Relaxed structures: P-6m2 WC(11-20) on P-6m2 ZrTe(10-11)

4 cells of WC(11-20) on 3 of ZrTe(10-11), with [1-10-2] along [1-10-1]; the film is strained by +0.9% and +0.2% in the plane and −0.2% along its normal. The learned potential PET-MAD placed the film on the substrate, for up to three pairs of terminations. DFT then relaxed up to 6 Å on each side of the interface, with the rest of the substrate held and the rest of the film rigid, and the same atoms of each slab alone.

The interface (32 C, 15 Te, 32 W and 15 Zr atoms), relaxed in r2SCAN+rVV10:
94
Lattice="-5.6781 -5.0745 0 5.6781 -5.0745 0 0 0 35.84" pbc="T T F"
Te -1.895 -6.232 6.627
Te 1.89 -6.232 6.627
Te -0.003 -1.157 6.627
Zr 0 -8.3 7.378
Zr -1.893 -3.225 7.378
Zr 1.893 -3.225 7.378
Te -3.785 -4.195 9.301
Te 0.001 -4.195 9.301
Te 3.786 -4.195 9.301
Zr -1.892 -6.392 9.613
Zr 1.894 -6.392 9.613
Zr 0.001 -1.317 9.613
Te 0 -7.126 11.775
Te -1.893 -2.051 11.775
Te 1.893 -2.051 11.775
Zr -3.785 -4.236 12.192
Zr 0 -4.236 12.192
Zr 3.785 -4.236 12.192
Te 0.003 -10.056 14.302
Te 1.888 -4.982 14.302
Te -1.894 -4.946 14.34
Zr -1.893 -2.07 14.621
Zr -0.064 -7.155 14.665
Zr 1.953 -2.08 14.666
Te 1.821 -7.942 16.634
Te 0.069 -2.869 16.64
Te -1.896 -8.012 16.841
Zr 1.982 -5.14 17.403
Zr 5.583 -5.135 17.406
Zr -1.897 -4.715 17.592
C 3.775 -5.834 18.996
W 2.368 -7.464 19.235
W -0.447 -7.396 19.195
C -4.743 -5.849 19.227
C 0.936 -5.848 19.224
W -0.499 -2.389 19.235
W 2.319 -2.321 19.192
C -1.904 -5.885 19.345
C -1.904 -8.301 20.532
W 2.356 -4.928 20.52
W 5.192 -4.928 20.522
C 0.922 -8.306 20.587
W -3.319 -4.924 20.587
W -0.488 -4.924 20.587
C -1.903 -3.236 20.642
C 0.949 -3.232 20.586
W -0.485 -7.468 22.034
C -4.746 -5.765 22.032
C -1.904 -5.772 22.042
C 0.938 -5.765 22.032
C 3.774 -5.764 22.009
W 2.355 -2.394 22.033
W 2.357 -7.449 22.057
W -0.486 -2.375 22.057
C -1.904 -8.309 23.484
C 0.93 -8.31 23.491
W -3.326 -4.92 23.483
W -0.482 -4.92 23.483
W 2.356 -4.918 23.472
W 5.192 -4.917 23.473
C -1.904 -3.234 23.499
C 0.941 -3.235 23.491
W -0.483 -7.457 24.936
W 2.356 -7.457 24.936
C -4.745 -5.764 24.93
C -1.906 -5.764 24.93
C 0.933 -5.764 24.93
C 3.772 -5.764 24.93
W -0.483 -2.382 24.936
W 2.356 -2.382 24.936
C -1.905 -8.302 26.375
C 0.935 -8.302 26.375
W -3.322 -4.933 26.375
W -0.483 -4.933 26.375
W 2.356 -4.933 26.375
W 5.195 -4.933 26.375
C -1.904 -3.228 26.375
C 0.935 -3.228 26.375
C -4.742 -5.784 27.842
C -1.903 -5.784 27.842
C 0.936 -5.784 27.842
C 3.775 -5.784 27.842
W -0.482 -7.463 27.877
W 2.357 -7.463 27.877
W -0.482 -2.389 27.877
W 2.357 -2.389 27.877
C -1.902 -8.432 29.133
C 0.937 -8.432 29.133
C -1.902 -3.358 29.133
C 0.937 -3.358 29.133
W -3.321 -4.816 29.156
W -0.482 -4.816 29.156
W 2.357 -4.816 29.156
W 5.196 -4.816 29.156

The slab of P-6m2 ZrTe(10-11) alone (15 Te and 15 Zr atoms), relaxed in r2SCAN+rVV10:
30
Lattice="-5.6781 -5.0745 0 5.6781 -5.0745 0 0 0 24" pbc="T T F"
Te -1.895 -6.232 6.742
Te 1.89 -6.232 6.742
Te -0.003 -1.157 6.742
Zr 0 -8.3 7.492
Zr -1.893 -3.225 7.492
Zr 1.893 -3.225 7.492
Te -3.785 -4.195 9.416
Te 0.001 -4.195 9.416
Te 3.786 -4.195 9.416
Zr -1.892 -6.392 9.728
Zr 1.894 -6.392 9.728
Zr 0.001 -1.317 9.728
Te 0 -7.126 11.89
Te -1.893 -2.051 11.89
Te 1.893 -2.051 11.89
Zr -3.785 -4.236 12.307
Zr 0 -4.236 12.307
Zr 3.785 -4.236 12.307
Te 0 -10.096 14.312
Te -1.893 -5.021 14.312
Te 1.892 -5.021 14.312
Zr -0.001 -7.229 14.988
Zr -1.893 -2.155 14.988
Zr 1.892 -2.155 14.988
Zr -1.894 -5.313 17.034
Zr 1.892 -5.313 17.034
Zr -0.002 -0.238 17.034
Te -1.894 -8.172 17.255
Te 1.891 -8.172 17.254
Te -0.001 -3.098 17.254

The strained slab of P-6m2 WC(11-20) alone (32 C and 32 W atoms), relaxed in r2SCAN+rVV10:
64
Lattice="-5.6781 -5.0745 0 5.6781 -5.0745 0 0 0 23.04" pbc="T T F"
W -0.49 -7.418 6.555
W 2.349 -7.418 6.556
C -1.91 -5.962 6.608
C 0.929 -5.962 6.608
C 3.768 -5.962 6.608
W -0.49 -2.344 6.555
W 2.349 -2.344 6.555
C 0.929 -0.888 6.609
C -1.91 -8.385 7.889
C 0.929 -8.385 7.889
W -3.329 -4.981 7.891
W -0.49 -4.981 7.891
W 2.349 -4.981 7.891
W 5.188 -4.981 7.891
C -1.91 -3.31 7.889
C 0.93 -3.31 7.889
W -0.49 -7.519 9.358
W 2.349 -7.518 9.358
C -4.749 -5.826 9.359
C -1.91 -5.826 9.359
C 0.929 -5.826 9.359
C 3.768 -5.826 9.359
W -0.49 -2.444 9.358
W 2.349 -2.444 9.358
C -1.91 -8.364 10.806
C 0.929 -8.364 10.806
W -3.329 -4.975 10.798
W -0.49 -4.975 10.798
W 2.349 -4.975 10.798
W 5.188 -4.975 10.798
C -1.91 -3.289 10.806
C 0.929 -3.289 10.806
C -4.751 -5.822 12.248
C -1.912 -5.822 12.248
C 0.927 -5.822 12.248
C 3.766 -5.822 12.248
W -0.489 -7.515 12.253
W 2.35 -7.515 12.253
W -0.489 -2.44 12.253
W 2.35 -2.44 12.253
C -1.91 -8.36 13.692
C 0.929 -8.36 13.692
W -3.328 -4.99 13.693
W -0.489 -4.99 13.693
W 2.35 -4.99 13.693
W 5.189 -4.99 13.693
C -1.91 -3.285 13.692
C 0.929 -3.285 13.692
W -0.488 -7.521 15.194
W 2.351 -7.521 15.194
C -4.748 -5.841 15.16
C -1.909 -5.841 15.16
C 0.93 -5.841 15.16
C 3.769 -5.841 15.16
W -0.488 -2.446 15.194
W 2.351 -2.446 15.194
C 0.931 -8.49 16.451
W -3.327 -4.874 16.473
W -0.488 -4.874 16.473
W 2.351 -4.874 16.473
W 5.19 -4.874 16.473
C -1.908 -3.415 16.451
C 0.931 -3.415 16.451
C 3.77 -3.415 16.451
